Relaxed crystal structures

ScSbF6 (P42/mcm), relaxed in r2SCAN+rVV10:
{"group": "P4_2/mcm", "cell": {"a": 5.021, "c": 8.237}, "sites": [["Sc", "2a", 0, 0, 0], ["Sb", "2d", 0.5, 0.5, 0.25], ["F", "4i", 0.2913, 0.2913, 0], ["F", "8o", 0.2128, 0.2128, 0.3388]]}

ScSbF6 (R-3), relaxed in r2SCAN+rVV10:
{"group": "R-3", "cell": {"a": 5.251, "c": 15.092}, "sites": [["Sc", "3a", 0, 0, 0], ["Sb", "3b", 0, 0, 0.5], ["F", "18f", 0.0142, 0.3167, 0.0792]]}

ScSbF6 (P1), relaxed in r2SCAN+rVV10:
{"group": "P1", "cell": {"a": 5.422, "b": 5.443, "c": 8.448, "alpha": 89.14, "beta": 89.06, "gamma": 92.38}, "sites": [["Sc", "1a", 0, 0, 0], ["Sc", "1a", 0.4998, 0.4998, 0.0047], ["Sb", "1a", 0.4048, 0.0672, 0.3571], ["Sb", "1a", 0.9156, 0.579, 0.6138], ["F", "1a", 0.077, 0.0723, 0.2345], ["F", "1a", 0.4076, 0.42, 0.2321], ["F", "1a", 0.5947, 0.5306, 0.7754], ["F", "1a", 0.9625, 0.9196, 0.7789], ["F", "1a", 0.1883, 0.3155, 0.9419], ["F", "1a", 0.803, 0.6949, 0.069], ["F", "1a", 0.6904, 0.1886, 0.0183], ["F", "1a", 0.3148, 0.812, 1.0122], ["F", "1a", 0.1846, 0.766, 0.4561], ["F", "1a", 0.2597, 0.236, 0.5276], ["F", "1a", 0.7508, 0.3574, 0.4591], ["F", "1a", 0.705, 0.8224, 0.5255]]}

ScSbF6 (P21), relaxed in r2SCAN+rVV10:
{"group": "P2_1", "cell": {"a": 5.152, "b": 5.695, "c": 6.973, "beta": 90.48}, "sites": [["Sc", "2a", 0.2233, 0, 0.4898], ["Sb", "2a", 0.2696, 0.7673, 0.964], ["F", "2a", 0.0371, 0.7149, 0.3608], ["F", "2a", 0.0815, 0.3918, 0.9973], ["F", "2a", 0.0852, 0.7142, 0.6934], ["F", "2a", 0.3469, 0.0127, 0.2013], ["F", "2a", 0.3624, 0.042, 0.7963], ["F", "2a", 0.4517, 0.2938, 0.4869]]}

ScSbF6 (Ama2), relaxed in r2SCAN+rVV10:
{"group": "Ama2", "cell": {"a": 6.763, "b": 15.587, "c": 4.135}, "sites": [["Sc", "4b", 0.25, 0.0288, 0], ["Sb", "4b", 0.25, 0.2836, 0.1795], ["F", "4b", 0.25, 0.0297, 0.5012], ["F", "4b", 0.25, 0.1621, 0.0533], ["F", "8c", 0.0566, 0.4275, 0.4896], ["F", "8c", 0.0786, 0.2438, 0.5425]]}

ScSbF6 (P21), relaxed in r2SCAN+rVV10:
{"group": "P2_1", "cell": {"a": 5.611, "b": 5.046, "c": 43.328, "beta": 88.44}, "sites": [["Sc", "2a", 0.75, 0.0028, -0.0002], ["Sc", "2a", 0.8111, 0.0033, 0.087], ["Sc", "2a", 0.3111, 0.5034, 0.0874], ["Sc", "2a", 0.876, 0.0009, 0.174], ["Sc", "2a", 0.3791, 0.5, 0.1747], ["Sb", "2a", 1.0431, 0.402, 0.2505], ["Sb", "2a", 0.5302, 0.7868, 0.3022], ["Sb", "2a", 0.9761, 0.2487, 0.3578], ["Sb", "2a", 0.4221, 0.6871, 0.412], ["Sb", "2a", 0.8403, 0.1693, 0.4681], ["F", "2a", 0.0599, 0.1826, 0.9884], ["F", "2a", 0.4405, 0.8238, 0.0116], ["F", "2a", 0.7806, 0.1361, 0.0434], ["F", "2a", 0.2805, 0.3704, 0.0438], ["F", "2a", 1.0012, 0.3232, 0.0989], ["F", "2a", 0.6207, 0.6824, 0.0755], ["F", "2a", 0.121, 0.8236, 0.0755], ["F", "2a", 0.5019, 0.1824, 0.0989], ["F", "2a", 0.8419, 0.8693, 0.1306], ["F", "2a", 0.342, 0.6353, 0.1309], ["F", "2a", 0.1852, 0.1804, 0.1627], ["F", "2a", 0.5687, 0.8211, 0.1863], ["F", "2a", 1.0643, 0.6797, 0.1858], ["F", "2a", 0.6875, 0.323, 0.1626], ["F", "2a", 0.8937, 0.1392, 0.2178], ["F", "2a", 0.3778, 0.3757, 0.218], ["F", "2a", 0.776, 0.3153, 0.28], ["F", "2a", 1.1858, 0.0766, 0.2634], ["F", "2a", 0.294, -0.0143, 0.3253], ["F", "2a", 0.5424, 0.5282, 0.3347], ["F", "2a", 0.236, 0.5473, 0.2905], ["F", "2a", 0.7096, 0.2751, 0.3869], ["F", "2a", 1.0594, -0.0748, 0.3785], ["F", "2a", 0.7634, -0.0239, 0.3339], ["F", "2a", 0.1661, -0.1939, 0.4384], ["F", "2a", 0.4829, 0.4015, 0.4404], ["F", "2a", 0.175, 0.4053, 0.3964], ["F", "2a", 0.4083, 0.7167, 0.5026], ["F", "2a", 1.0632, 0.3593, 0.5073], ["F", "2a", 0.648, -0.1141, 0.4458]]}

ScSbF6 (P21), relaxed in r2SCAN+rVV10:
{"group": "P2_1", "cell": {"a": 7.594, "b": 4.962, "c": 12.62, "beta": 88.64}, "sites": [["Sc", "2a", 0.0181, 0, 0.1099], ["Sc", "2a", 0.5199, -0.0137, 0.1127], ["Sb", "2a", 0.0655, 0.9748, 0.3735], ["Sb", "2a", 0.5617, 0.4944, 0.3612], ["F", "2a", 0.2705, 0.1213, 0.1126], ["F", "2a", 0.7704, 0.857, 0.1107], ["F", "2a", 0.9357, 0.3295, 0.0317], ["F", "2a", 0.4358, 0.6658, 0.0281], ["F", "2a", 0.9822, 0.2087, 0.2512], ["F", "2a", 0.0791, 0.7321, 0.2183], ["F", "2a", 0.4844, 0.7843, 0.2565], ["F", "2a", 0.5866, 0.3016, 0.1979], ["F", "2a", 0.8213, 0.8582, 0.3751], ["F", "2a", 0.9755, 0.3065, 0.4505], ["F", "2a", 0.3243, 0.3543, 0.3534], ["F", "2a", 0.4591, 0.771, 0.4605]]}

ScSbF6 (P1), relaxed in r2SCAN+rVV10:
{"group": "P1", "cell": {"a": 7.54, "b": 5.002, "c": 31.578, "alpha": 89.96, "beta": 94.62, "gamma": 90.37}, "sites": [["Sc", "1a", 0.75, 0, 0], ["Sc", "1a", 0.2504, 0.0006, 0.0012], ["Sc", "1a", 0.3251, 0.4985, 0.091], ["Sc", "1a", 0.8246, 0.5016, 0.0895], ["Sc", "1a", 0.9002, 0.0061, 0.1783], ["Sc", "1a", 0.4025, 0.9977, 0.1804], ["Sc", "1a", 0.6753, 0.4977, 0.9103], ["Sc", "1a", 0.1758, 0.5023, 0.9117], ["Sc", "1a", 0.0999, 0.0067, 0.8229], ["Sc", "1a", 0.5979, 0.9966, 0.8208], ["Sb", "1a", 0.9951, 0.981, 0.2843], ["Sb", "1a", 0.4907, 0.501, 0.2787], ["Sb", "1a", 0.9231, 0.4817, 0.3904], ["Sb", "1a", 0.4262, 0.9869, 0.3891], ["Sb", "1a", 0.0304, 0.9734, 0.501], ["Sb", "1a", 0.5284, 0.4782, 0.5011], ["Sb", "1a", 0.0601, 0.4756, 0.6103], ["Sb", "1a", 0.5579, 0.9804, 0.6118], ["Sb", "1a", 0.0019, 0.974, 0.7172], ["Sb", "1a", 0.5078, 0.4973, 0.7228], ["F", "1a", 0.0007, 0.1409, 0.0007], ["F", "1a", 0.4995, 0.8604, 0.0006], ["F", "1a", 0.7288, 0.1811, 0.0566], ["F", "1a", 0.8466, 0.682, 0.0332], ["F", "1a", 0.2292, 0.8166, 0.0574], ["F", "1a", 0.3474, 0.3185, 0.0345], ["F", "1a", 0.5752, 0.6403, 0.0901], ["F", "1a", 0.0739, 0.359, 0.0903], ["F", "1a", 0.3022, 0.6789, 0.147], ["F", "1a", 0.4218, 0.1788, 0.1239], ["F", "1a", 0.8033, 0.3293, 0.1465], ["F", "1a", 0.9235, 0.8216, 0.1227], ["F", "1a", 0.1533, 0.1352, 0.1798], ["F", "1a", 0.6512, 0.8633, 0.1792], ["F", "1a", 0.8878, 0.2124, 0.2357], ["F", "1a", 0.9818, 0.7407, 0.2215], ["F", "1a", 0.3949, 0.7945, 0.2378], ["F", "1a", 0.4875, 0.3141, 0.2135], ["F", "1a", 0.7504, 0.8562, 0.2847], ["F", "1a", 0.2493, 0.3612, 0.2749], ["F", "1a", 0.9156, 0.2915, 0.3181], ["F", "1a", 0.4026, 0.7692, 0.3192], ["F", "1a", 0.1648, 0.3509, 0.3894], ["F", "1a", 0.6667, 0.8491, 0.389], ["F", "1a", 0.9961, 0.7787, 0.3533], ["F", "1a", 0.4957, 0.2634, 0.3489], ["F", "1a", 0.0189, 0.739, 0.434], ["F", "1a", 0.5248, 0.2521, 0.4313], ["F", "1a", 0.2709, 0.1825, 0.9446], ["F", "1a", 0.1531, 0.6816, 0.968], ["F", "1a", 0.7719, 0.8167, 0.9439], ["F", "1a", 0.6537, 0.3171, 0.9668], ["F", "1a", 0.4265, 0.6401, 0.9112], ["F", "1a", 0.9255, 0.359, 0.9108], ["F", "1a", 0.6976, 0.6791, 0.8542], ["F", "1a", 0.578, 0.1771, 0.8773], ["F", "1a", 0.1975, 0.3309, 0.8548], ["F", "1a", 0.0777, 0.8219, 0.8787], ["F", "1a", 0.8478, 0.1359, 0.8215], ["F", "1a", 0.3476, 0.8634, 0.822], ["F", "1a", 0.1128, 0.2101, 0.7653], ["F", "1a", 0.0145, 0.7382, 0.7805], ["F", "1a", 0.6031, 0.7963, 0.7631], ["F", "1a", 0.5141, 0.3142, 0.7881], ["F", "1a", 0.2447, 0.8475, 0.7171], ["F", "1a", 0.7493, 0.3643, 0.7263], ["F", "1a", 0.0831, 0.2789, 0.6821], ["F", "1a", 0.5939, 0.7648, 0.6814], ["F", "1a", 0.8157, 0.358, 0.6139], ["F", "1a", 0.3149, 0.8553, 0.6154], ["F", "1a", -0.0026, 0.7638, 0.6494], ["F", "1a", 0.5022, 0.2539, 0.6534], ["F", "1a", 0.9749, 0.7504, 0.569], ["F", "1a", 0.4658, 0.2561, 0.5713], ["F", "1a", 0.7837, 0.8548, 0.4969], ["F", "1a", 0.2824, 0.3568, 0.4959], ["F", "1a", 0.9456, 0.2403, 0.4581], ["F", "1a", 0.4485, 0.7473, 0.4586], ["F", "1a", 0.9673, 0.2551, 0.541], ["F", "1a", 0.4628, 0.7568, 0.5409]]}

ScSbF6 (Cc), relaxed in r2SCAN+rVV10:
{"group": "Cc", "cell": {"a": 4.041, "b": 15.226, "c": 7.781, "beta": 90.03}, "sites": [["Sc", "4a", 0, 0.0105, 0], ["Sb", "4a", 0.1594, 0.2473, 0.4882], ["F", "4a", 0.0254, 0.1172, 0.4313], ["F", "4a", 0.469, 0.1896, 0.641], ["F", "4a", 0.4883, 0.3592, 0.5421], ["F", "4a", 0.4892, 0.2253, 0.3087], ["F", "4a", 0.4921, 0.4692, 0.2442], ["F", "4a", 0.4993, 0.0166, 0.0019]]}

ScSbF6 (P21), relaxed in r2SCAN+rVV10:
{"group": "P2_1", "cell": {"a": 4.036, "b": 7.796, "c": 7.963, "beta": 105.95}, "sites": [["Sc", "2a", 0.0083, 0, 0.0221], ["Sb", "2a", 0.3989, 0.4905, 0.4926], ["F", "2a", 0.1361, 0.4332, 0.2324], ["F", "2a", 0.6544, 0.6419, 0.3803], ["F", "2a", 0.8426, 0.5406, 0.718], ["F", "2a", 0.7085, 0.3108, 0.4495], ["F", "2a", 0.9674, 0.2441, 0.9405], ["F", "2a", 0.5156, 0.0022, 0.0341]]}

ScSbF6 (Pc), relaxed in r2SCAN+rVV10:
{"group": "Pc", "cell": {"a": 4.888, "b": 4.705, "c": 9.384, "beta": 96.81}, "sites": [["Sc", "2a", 0, 0.0055, 0], ["Sb", "2a", 0.4695, 0.4972, 0.2907], ["F", "2a", 0.1441, 0.296, 0.3749], ["F", "2a", 0.2525, 0.1571, 0.6674], ["F", "2a", 0.3502, 0.2408, 0.9442], ["F", "2a", 0.6705, 0.2675, 0.4723], ["F", "2a", 0.7939, 0.2088, 0.8233], ["F", "2a", 0.8938, 0.2971, 0.1199]]}

ScSbF6 (Imm2), relaxed in r2SCAN+rVV10:
{"group": "Imm2", "cell": {"a": 7.712, "b": 12.021, "c": 5.277}, "sites": [["Sc", "4c", 0.247, 0, 0], ["Sb", "4d", 0, 0.2411, 0.3441], ["F", "2a", 0, 0, 0.8722], ["F", "2b", 0, 0.5, 0.6092], ["F", "4d", 0, 0.245, 0.9834], ["F", "8e", 0.1857, 0.1149, 0.2653], ["F", "8e", 0.1877, 0.372, 0.2745]]}

ScSbF6 (C2), relaxed in r2SCAN+rVV10:
{"group": "I2", "cell": {"a": 17.977, "b": 4.042, "c": 14.158, "beta": 93.29}, "sites": [["Sc", "4c", 0.9781, 0.0005, 0.2008], ["Sc", "4c", 0.8475, 0, 0.9623], ["Sb", "4c", 0.1638, 0.1528, 0.3446], ["Sb", "4c", 0.6811, 0.1546, 0.1394], ["F", "4c", 0.9737, 0.5003, 0.2035], ["F", "4c", 0.8447, 0.4983, 0.9658], ["F", "4c", 0.0685, -0.0136, 0.1231], ["F", "4c", 0.9186, 0.0006, 0.0771], ["F", "4c", 0.0507, 0.0283, 0.3156], ["F", "4c", 0.7653, 0.0085, 0.0544], ["F", "4c", 0.235, 0.9696, 0.1397], ["F", "4c", 0.8878, 0.9861, 0.2781], ["F", "4c", 0.1466, 0.451, 0.2395], ["F", "4c", 0.7585, 0.452, 0.1892], ["F", "4c", 0.1239, 0.4827, 0.4245], ["F", "4c", 0.6597, 0.4874, 0.0435]]}

ScSbF6 (Pna21), relaxed in r2SCAN+rVV10:
{"group": "Pna2_1", "cell": {"a": 15.264, "b": 4.042, "c": 7.781}, "sites": [["Sc", "4a", 0.0106, -0.007, 0], ["Sb", "4a", 0.2469, 0.156, 0.4887], ["F", "4a", 0.1168, 0.0294, 0.4311], ["F", "4a", 0.1902, 0.4682, 0.6412], ["F", "4a", 0.3595, 0.4789, 0.5429], ["F", "4a", 0.2261, 0.4874, 0.3093], ["F", "4a", 0.4692, 0.4988, 0.2441], ["F", "4a", 0.0163, 0.4917, 0.0017]]}

ScSbF6 (Pna21), relaxed in r2SCAN:
{"group": "Pna2_1", "cell": {"a": 15.594, "b": 4.06, "c": 7.938}, "sites": [["Sc", "4a", 0.0093, -0.0108, 0], ["Sb", "4a", 0.2476, 0.16, 0.4959], ["F", "4a", 0.1187, 0.0327, 0.4592], ["F", "4a", 0.1992, 0.4722, 0.6536], ["F", "4a", 0.3625, 0.4744, 0.5284], ["F", "4a", 0.2215, 0.4838, 0.3224], ["F", "4a", 0.4817, 0.4998, 0.247], ["F", "4a", 0.0138, 0.4882, 0.0007]]}

ScSbF6 (Pnma), relaxed in r2SCAN+rVV10:
{"group": "Pnma", "cell": {"a": 15.53, "b": 6.553, "c": 4.077}, "sites": [["Sc", "4c", 0.035, 0.25, 0.0105], ["Sb", "4c", 0.2813, 0.25, 0.3314], ["F", "4c", 0.0351, 0.25, 0.5107], ["F", "4c", 0.1711, 0.25, 0.0564], ["F", "8d", 0.0718, 0.5591, 0.9717], ["F", "8d", 0.1889, 0.5462, 0.492]]}
